Relaxed surfaces of MoMnAs2 (P21/m)

Miller indices refer to the conventional cell with roughly a = 5.9 Å, b = 3.4 Å, c = 6.4 Å, beta = 91.0°. A slab's termination, or an adsorbate's site, needn't be the most stable one. Unless it was free, the lattice is the bulk crystal's, which may come from another functional.

A (101) slab (8 As, 4 Mn and 4 Mo atoms), relaxed in r2SCAN:
16
Lattice="3.4492 0 0 0 8.7504 0 0 0 22.2752" pbc="T T F"
As 0.862 7.855 7.268
As 0.862 2.791 7.822
Mn 0.862 5.388 8.1
Mo 2.587 0.765 8.161
Mn 2.587 3.345 9.684
Mo 0.862 7.927 9.839
As 2.587 5.931 9.927
As 2.587 0.849 10.642
As 0.862 3.29 11.633
As 0.862 6.959 12.348
Mo 2.587 4.963 12.436
Mn 0.862 0.795 12.59
Mo 0.862 3.374 14.114
Mn 2.587 7.502 14.175
As 2.587 1.348 14.453
As 2.587 5.035 15.007

A (101) slab with H added as an adsorbate (16 As, 1 H, 8 Mn and 8 Mo atoms, net moment 0.7 μB), relaxed in r2SCAN with the first 16 atoms held:
33
Lattice="6.8984 0 0 0 8.7504 0 0 0 22.2752" pbc="T T F"
As 0.862 7.855 6.018
As 4.312 7.855 6.018
As 0.862 2.791 6.572
As 4.312 2.791 6.572
Mo 2.587 0.765 6.911
Mo 6.036 0.765 6.911
Mn 0.862 5.388 6.85
Mn 4.312 5.388 6.85
Mn 2.587 3.345 8.434
Mn 6.036 3.345 8.434
Mo 0.862 7.927 8.589
Mo 4.312 7.927 8.589
As 2.587 5.931 8.677
As 6.036 5.931 8.677
As 2.587 0.849 9.392
As 6.036 0.849 9.392
As 0.862 3.287 10.375
As 4.312 3.29 10.381
As 0.862 6.924 11.002
Mo 2.585 4.961 11.185
Mo 6.038 4.961 11.185
As 4.312 6.987 11.223
Mn 0.862 0.787 11.305
Mn 4.312 0.77 11.354
Mo 0.862 3.35 12.858
Mo 4.312 3.328 12.854
Mn 2.386 7.452 12.985
Mn 6.237 7.452 12.985
As 2.576 1.326 13.169
As 6.047 1.326 13.169
As 2.596 4.976 13.757
As 6.027 4.976 13.757
H 0.862 7.499 13.893

A (101) slab with OH added as an adsorbate (16 As, 1 H, 8 Mn, 8 Mo and 1 O atoms, net moment 0.2 μB), relaxed in r2SCAN with the first 16 atoms held:
34
Lattice="6.8984 0 0 0 8.7504 0 0 0 22.2752" pbc="T T F"
As 0.862 7.855 6.018
As 4.311 7.855 6.018
As 0.862 2.791 6.572
As 4.311 2.791 6.572
Mo 2.587 0.765 6.911
Mo 6.036 0.765 6.911
Mn 0.862 5.388 6.85
Mn 4.311 5.388 6.85
Mn 2.587 3.345 8.434
Mn 6.036 3.345 8.434
Mo 0.862 7.927 8.589
Mo 4.311 7.927 8.589
As 2.587 5.931 8.677
As 6.036 5.931 8.677
As 2.587 0.849 9.392
As 6.036 0.849 9.392
As 0.863 3.312 10.349
As 4.312 3.315 10.335
As 0.862 6.964 11.04
Mo 2.593 4.973 11.179
Mo 6.031 4.973 11.178
Mn 0.864 0.792 11.297
Mn 4.31 0.772 11.312
As 4.312 6.981 11.257
Mo 0.862 3.35 12.825
Mo 4.31 3.309 12.802
As 2.593 1.348 13.134
As 6.031 1.35 13.134
Mn 2.431 7.457 13.083
Mn 6.192 7.459 13.082
As 2.625 4.913 13.772
As 5.996 4.912 13.771
O 0.861 7.553 14.33
H 0.861 6.908 15.045

A (101) slab (16 As, 8 Mn and 8 Mo atoms), relaxed in r2SCAN with the first 16 atoms held:
32
Lattice="6.8984 0 0 0 8.7504 0 0 0 22.2752" pbc="T T F"
As 0.862 7.855 6.018
As 4.311 7.855 6.018
As 0.862 2.791 6.572
As 4.311 2.791 6.572
Mo 2.587 0.765 6.911
Mo 6.036 0.765 6.911
Mn 0.862 5.388 6.85
Mn 4.311 5.388 6.85
Mn 2.587 3.345 8.434
Mn 6.036 3.345 8.434
Mo 0.862 7.927 8.589
Mo 4.311 7.927 8.589
As 2.587 5.931 8.677
As 6.036 5.931 8.677
As 2.587 0.849 9.392
As 6.036 0.849 9.392
As 0.862 3.29 10.383
As 4.312 3.291 10.383
As 0.862 6.96 11.097
As 4.312 6.959 11.097
Mo 2.587 4.964 11.185
Mo 6.036 4.964 11.185
Mn 0.862 0.794 11.34
Mn 4.311 0.793 11.339
Mo 0.863 3.376 12.864
Mo 4.311 3.376 12.864
Mn 2.587 7.501 12.926
Mn 6.036 7.501 12.926
As 2.588 1.348 13.201
As 6.036 1.347 13.2
As 2.587 5.036 13.758
As 6.036 5.035 13.758
